Relaxed structures: P42/nmc ZrO2(001) on Fm-3m BaS(100)

8 cells of ZrO2(001) on 5 of BaS(100), with [1-10] along [01-3]; the film is strained by −0.7% and −0.7% in the plane and +0.4% along its normal. The learned potential PET-MAD placed the film on the substrate, for up to three pairs of terminations. DFT then relaxed up to 6 Å on each side of the interface, with the rest of the substrate held and the rest of the film rigid, and the same atoms of each slab alone.

The interface (30 Ba, 112 O, 30 S and 56 Zr atoms), relaxed in r2SCAN+rVV10:
228
Lattice="4.517 9.034 0 -9.034 4.517 0 0 0 50.4" pbc="T T F"
Ba -2.255 2.259 7.065
S -9.032 4.519 7.071
S -4.515 4.519 7.071
S 0.002 4.519 7.071
Ba -6.772 6.776 7.065
Ba -2.255 6.776 7.065
Ba 2.262 6.776 7.065
S -4.515 9.036 7.071
S 0.002 9.036 7.071
Ba -2.255 11.293 7.065
S -2.257 2.264 10.197
Ba -9.03 4.521 10.205
Ba -4.513 4.521 10.205
Ba 0.004 4.521 10.205
S -6.774 6.781 10.197
S -2.257 6.781 10.197
S 2.26 6.781 10.197
Ba -4.513 9.038 10.205
Ba 0.004 9.038 10.205
S -2.257 11.298 10.197
S 0 0 13.414
Ba -2.259 2.259 13.414
S -4.517 4.517 13.414
S 0 4.517 13.414
Ba -6.775 6.776 13.414
Ba -2.259 6.776 13.414
Ba 2.259 6.776 13.414
S -4.517 9.034 13.414
S 0 9.034 13.414
Ba -2.258 11.293 13.414
Ba 0 0 16.608
S -2.259 2.259 16.608
Ba -4.517 4.517 16.608
Ba 0 4.517 16.608
S -6.775 6.776 16.608
S -2.259 6.776 16.608
S 2.259 6.776 16.608
Ba -4.517 9.034 16.608
Ba 0 9.034 16.608
S -2.258 11.293 16.608
Ba -2.267 6.777 19.69
S 4.505 9.013 19.739
Ba -2.263 2.264 19.796
Ba -6.765 6.779 19.805
Ba -2.232 11.293 19.787
S -4.472 4.567 19.855
S -0.025 4.575 19.869
Ba 2.267 6.758 19.856
S -4.488 9.019 19.861
S -0.01 8.956 19.875
S -2.247 2.22 22.817
S -2.233 11.31 22.8
Ba -8.973 4.54 22.917
S -6.724 6.752 22.851
Ba 0.079 9.151 23.141
Ba 0.095 4.257 23.191
Ba -4.625 4.409 23.19
S 2.293 6.792 23.182
Ba -4.603 9.178 23.187
S -2.6 7.236 24.69
O -0.013 5.896 25.212
O 1.185 8.472 25.54
O -6.379 9.035 25.544
O -4.369 2.563 25.607
O -0.786 3.4 25.64
O -8.888 4.63 25.566
O -5.391 5.638 25.65
O -3.625 10.386 25.595
Zr 1.762 6.45 25.835
Zr -2.786 8.867 26.537
Zr -0.321 1.764 26.635
Zr -5.928 7.398 26.588
Zr -1.119 5.147 26.709
Zr 0.718 9.963 26.714
Zr -3.945 12.04 26.723
Zr -4.86 4.112 26.807
O 3.216 7.098 27.333
O -1.134 9.525 27.398
O -3.045 4.711 27.518
O -7.622 6.758 27.502
O -2.046 1.446 27.608
O -6.657 3.537 27.604
O -4.185 7.912 27.587
O 0.549 5.81 27.716
O -1.839 6.904 28.05
O -3.374 10.395 28.235
O -4.325 2.499 28.324
O -0.816 3.601 28.253
O -8.899 4.613 28.255
O -5.357 5.708 28.331
O 1.089 8.463 28.327
O -6.381 8.823 28.262
Zr -3.533 6.289 29.095
Zr 0.926 4.064 29.211
Zr 2.936 8.497 29.177
Zr -1.519 10.781 29.219
Zr -2.522 2.903 29.284
Zr -7.111 5.124 29.279
Zr -0.257 7.334 29.277
Zr -4.865 9.549 29.326
O -3.217 4.609 30.24
O -7.763 6.839 30.237
O -0.983 9.079 30.209
O -5.506 11.32 30.179
O -2.043 1.167 30.266
O -6.612 3.383 30.27
O 0.269 5.647 30.335
O -4.262 7.848 30.283
O -4.302 2.286 30.843
O -1.011 3.411 30.849
O -8.818 4.541 30.842
O -1.975 6.808 30.761
O 1.324 7.925 30.829
O -6.507 9.069 30.829
O -3.236 10.163 30.835
O -5.618 5.621 30.894
Zr -0.335 1.727 31.858
Zr -4.852 3.985 31.858
Zr -1.464 5.114 31.858
Zr 1.924 6.244 31.858
Zr -5.981 7.373 31.858
Zr -2.593 8.502 31.858
Zr 0.794 9.631 31.858
Zr -3.723 11.89 31.858
O -2.028 1.161 32.905
O -6.545 3.419 32.905
O -3.157 4.548 32.905
O 0.23 5.678 32.905
O -7.675 6.807 32.905
O -4.287 7.936 32.905
O -0.899 9.065 32.905
O -5.416 11.324 32.905
O -4.287 2.291 33.424
O -0.899 3.421 33.424
O -8.804 4.55 33.424
O -5.416 5.679 33.424
O -2.029 6.808 33.424
O 1.359 7.938 33.424
O -6.545 9.067 33.424
O -3.158 10.196 33.424
Zr -2.593 2.855 34.471
Zr 0.794 3.984 34.471
Zr -7.111 5.113 34.471
Zr -3.723 6.242 34.471
Zr -0.335 7.372 34.471
Zr 3.053 8.501 34.471
Zr -4.852 9.63 34.471
Zr -1.464 10.759 34.471
O -2.028 1.161 35.519
O -6.545 3.42 35.519
O -3.157 4.549 35.519
O 0.231 5.678 35.519
O -7.674 6.808 35.519
O -4.286 7.937 35.519
O -0.899 9.066 35.519
O -5.416 11.325 35.519
O -4.289 2.29 36.036
O -0.902 3.419 36.036
O -8.806 4.548 36.036
O -5.419 5.678 36.036
O -2.031 6.807 36.036
O 1.357 7.936 36.036
O -6.548 9.065 36.036
O -3.16 10.194 36.036
Zr -0.335 1.727 37.082
Zr -4.852 3.985 37.082
Zr -1.464 5.114 37.082
Zr 1.924 6.244 37.082
Zr -5.981 7.373 37.082
Zr -2.593 8.502 37.082
Zr 0.794 9.631 37.082
Zr -3.723 11.89 37.082
O -2.028 1.16 38.099
O -6.545 3.419 38.099
O -3.157 4.548 38.099
O 0.231 5.677 38.099
O -7.674 6.806 38.099
O -4.286 7.936 38.099
O -0.899 9.065 38.099
O -5.416 11.323 38.099
O -4.286 2.29 38.696
O -0.898 3.419 38.696
O -8.803 4.548 38.696
O -5.415 5.678 38.696
O -2.027 6.807 38.696
O 1.36 7.936 38.696
O -6.544 9.065 38.696
O -3.157 10.194 38.696
Zr -2.594 2.855 39.71
Zr 0.793 3.984 39.71
Zr -7.111 5.114 39.71
Zr -3.724 6.243 39.71
Zr -0.336 7.372 39.71
Zr 3.052 8.501 39.71
Zr -4.853 9.631 39.71
Zr -1.465 10.76 39.71
O -2.011 1.168 40.69
O -6.528 3.426 40.69
O -3.14 4.556 40.69
O 0.248 5.685 40.69
O -7.657 6.814 40.69
O -4.269 7.943 40.69
O -0.881 9.073 40.69
O -5.399 11.331 40.69
O -4.264 2.296 41.411
O -0.876 3.425 41.411
O -8.781 4.554 41.411
O -5.393 5.683 41.411
O -2.005 6.813 41.411
O 1.382 7.942 41.411
O -6.522 9.071 41.411
O -3.135 10.2 41.411
Zr -0.314 1.732 42.359
Zr -4.831 3.99 42.359
Zr -1.443 5.119 42.359
Zr 1.945 6.249 42.359
Zr -5.96 7.378 42.359
Zr -2.572 8.507 42.359
Zr 0.815 9.636 42.359
Zr -3.702 11.895 42.359
O -2.009 1.172 43.318
O -6.526 3.43 43.318
O -3.138 4.559 43.318
O 0.249 5.689 43.318
O -7.655 6.818 43.318
O -4.268 7.947 43.318
O -0.88 9.076 43.318
O -5.397 11.335 43.318

The strained slab of P42/nmc ZrO2(001) alone (112 O and 56 Zr atoms), relaxed in r2SCAN+rVV10:
168
Lattice="4.517 9.034 0 -9.034 4.517 0 0 0 30.72" pbc="T T F"
O -4.318 2.45 6.515
O -0.792 3.167 6.512
O -5.445 5.838 6.515
O -1.922 6.554 6.512
O 1.329 8.096 6.515
O -6.574 9.226 6.515
O -3.05 9.942 6.512
O -4.18 13.33 6.513
Zr -0.22 1.448 7.456
Zr -4.89 4.169 7.459
Zr -1.348 4.836 7.455
Zr 1.886 6.428 7.459
Zr -6.019 7.557 7.458
Zr -2.477 8.223 7.455
Zr 0.756 9.815 7.458
Zr -3.607 11.611 7.455
O -1.99 1.111 8.401
O -6.507 3.37 8.401
O -3.118 4.498 8.401
O 0.27 5.627 8.4
O -7.634 6.757 8.4
O -4.247 7.886 8.401
O -0.859 9.014 8.401
O -5.376 11.275 8.401
O -4.232 2.19 9.159
O -0.882 3.435 9.157
O -8.788 4.567 9.158
O -5.359 5.577 9.159
O -2.011 6.823 9.157
O 1.416 7.835 9.159
O -6.489 8.966 9.159
O -3.14 10.211 9.157
Zr -2.57 2.853 10.131
Zr 0.819 3.983 10.131
Zr -7.085 5.113 10.131
Zr -3.699 6.241 10.132
Zr -0.31 7.371 10.131
Zr 3.076 8.5 10.132
Zr -4.829 9.629 10.131
Zr -1.44 10.759 10.132
O -2.008 1.155 11.142
O -6.525 3.414 11.142
O -3.136 4.543 11.142
O 0.251 5.672 11.142
O -7.654 6.801 11.142
O -4.265 7.931 11.142
O -0.878 9.06 11.142
O -5.395 11.318 11.142
O -4.268 2.289 11.735
O -0.878 3.413 11.735
O -8.784 4.542 11.736
O -5.396 5.677 11.735
O -2.007 6.801 11.735
O 1.379 7.935 11.735
O -6.526 9.065 11.735
O -3.135 10.189 11.735
Zr -0.308 1.724 12.756
Zr -4.825 3.983 12.756
Zr -1.438 5.112 12.756
Zr 1.95 6.241 12.756
Zr -5.955 7.37 12.756
Zr -2.567 8.5 12.756
Zr 0.821 9.629 12.756
Zr -3.696 11.887 12.756
O -2.002 1.158 13.803
O -6.519 3.417 13.803
O -3.131 4.546 13.803
O 0.257 5.675 13.803
O -7.648 6.804 13.803
O -4.26 7.934 13.803
O -0.872 9.063 13.803
O -5.389 11.321 13.803
O -4.26 2.289 14.322
O -0.873 3.418 14.322
O -8.777 4.547 14.322
O -5.39 5.677 14.322
O -2.002 6.806 14.322
O 1.386 7.935 14.322
O -6.519 9.064 14.322
O -3.131 10.194 14.322
Zr -2.567 2.852 15.369
Zr 0.821 3.981 15.369
Zr -7.084 5.111 15.369
Zr -3.696 6.24 15.369
Zr -0.308 7.369 15.369
Zr 3.079 8.498 15.369
Zr -4.825 9.628 15.369
Zr -1.438 10.757 15.369
O -2.001 1.159 16.416
O -6.518 3.417 16.416
O -3.131 4.546 16.416
O 0.257 5.676 16.416
O -7.647 6.805 16.416
O -4.26 7.934 16.416
O -0.872 9.063 16.416
O -5.389 11.322 16.416
O -4.263 2.287 16.934
O -0.875 3.416 16.934
O -8.78 4.546 16.934
O -5.392 5.675 16.934
O -2.004 6.804 16.934
O 1.383 7.933 16.934
O -6.521 9.063 16.934
O -3.133 10.192 16.934
Zr -0.308 1.724 17.98
Zr -4.825 3.983 17.98
Zr -1.438 5.112 17.98
Zr 1.95 6.241 17.98
Zr -5.955 7.37 17.98
Zr -2.567 8.5 17.98
Zr 0.821 9.629 17.98
Zr -3.696 11.887 17.98
O -2.001 1.158 18.997
O -6.518 3.416 18.997
O -3.13 4.545 18.997
O 0.257 5.675 18.997
O -7.647 6.804 18.997
O -4.26 7.933 18.997
O -0.872 9.062 18.997
O -5.389 11.321 18.997
O -4.259 2.287 19.594
O -0.872 3.416 19.594
O -8.776 4.546 19.594
O -5.388 5.675 19.594
O -2.001 6.804 19.594
O 1.387 7.933 19.594
O -6.518 9.063 19.594
O -3.13 10.192 19.594
Zr -2.568 2.853 20.608
Zr 0.82 3.982 20.608
Zr -7.085 5.111 20.608
Zr -3.697 6.24 20.608
Zr -0.309 7.37 20.608
Zr 3.079 8.499 20.608
Zr -4.826 9.628 20.608
Zr -1.438 10.757 20.608
O -1.984 1.165 21.588
O -6.501 3.424 21.588
O -3.113 4.553 21.588
O 0.274 5.682 21.588
O -7.63 6.811 21.588
O -4.243 7.941 21.588
O -0.855 9.07 21.588
O -5.372 11.329 21.588
O -4.237 2.293 22.308
O -0.85 3.422 22.308
O -8.754 4.551 22.308
O -5.367 5.681 22.308
O -1.979 6.81 22.308
O 1.409 7.939 22.308
O -6.496 9.069 22.308
O -3.108 10.198 22.308
Zr -0.287 1.729 23.257
Zr -4.804 3.988 23.257
Zr -1.417 5.117 23.257
Zr 1.971 6.246 23.257
Zr -5.934 7.375 23.257
Zr -2.546 8.505 23.257
Zr 0.842 9.634 23.257
Zr -3.675 11.892 23.257
O -1.983 1.169 24.216
O -6.5 3.428 24.216
O -3.112 4.557 24.216
O 0.276 5.686 24.216
O -7.629 6.815 24.216
O -4.241 7.945 24.216
O -0.853 9.074 24.216
O -5.37 11.332 24.216
